Relaxed point defects in ScAl3N4 (Cm)

Each is one defect in a periodic cell, named by the atoms that it adds and removes. Nearby atoms may have rearranged, and its site needn't be the most stable one. Unless it was free, the lattice is the bulk crystal's, which may come from another functional.

One interstitial B atom (Al24BN32Sc8, net moment 1 μB), relaxed in r2SCAN with the lattice free:
65
Lattice="2.7055 -6.4069 -4.9701 -2.7055 -6.4069 4.9701 -17.0096 0 9.9382" pbc="T T T"
Al 1.301 -8.011 -2.556
Al 1.301 -4.813 -2.556
N -1.842 -6.412 -1.047
Al -2.726 -8.049 -0.505
Al -2.726 -4.775 -0.505
Sc -0.019 -9.661 -0.052
Sc -0.019 -3.162 -0.052
Sc -0.024 -6.412 -0.038
N -5.747 -6.412 1.231
N -3.095 -11.215 1.442
N -3.134 -8.04 1.407
N -3.134 -4.784 1.407
N -3.095 -1.609 1.442
Al -4.072 -9.627 2.026
Al -4.035 -6.412 2.05
Al -4.072 -3.196 2.026
Al -1.42 -8.049 2.308
Al -1.42 -4.775 2.308
Al -7.194 -6.412 2.418
N -7.034 -11.172 3.497
N -7.097 -8.003 3.465
N -7.097 -4.82 3.465
N -7.034 -1.652 3.497
N -10.316 -8.054 3.779
N -10.316 -4.769 3.779
N -4.527 -9.59 3.905
N -4.476 -6.412 3.935
N -4.527 -3.234 3.905
Al -11.232 -6.412 3.989
Al -5.447 -7.991 4.451
Al -5.447 -4.833 4.451
Sc -14.17 -6.412 4.932
Sc -8.516 -11.217 4.959
Sc -8.569 -7.985 4.955
Sc -8.569 -4.838 4.955
Sc -8.516 -1.606 4.959
B -11.478 -6.412 5.966
N -8.475 -9.6 6.176
N -14.257 -7.996 6.211
N -8.404 -6.412 6.228
N -14.257 -4.828 6.211
N -8.475 -3.224 6.176
N -11.62 -9.541 6.437
N -11.62 -3.283 6.437
Al -12.541 -11.175 6.929
Al -12.541 -1.649 6.929
Al -6.724 -6.412 7.017
Al -12.699 -8.124 7.205
Al -12.699 -4.7 7.205
N -11.736 -6.412 7.291
Al -9.882 -9.614 7.404
Al -9.882 -3.21 7.404
Al -9.736 -6.412 7.552
N -15.606 -9.642 8.392
N -15.597 -6.412 8.418
N -15.606 -3.181 8.392
N -13.124 -8.083 9.034
N -13.124 -4.74 9.034
Al -14.004 -9.69 9.446
Al -14.004 -3.134 9.446
Al -13.985 -6.412 9.458
N -16.953 -8.051 11.083
N -16.953 -4.773 11.083
N -14.332 -6.412 11.38
N -18.345 -6.412 13.142
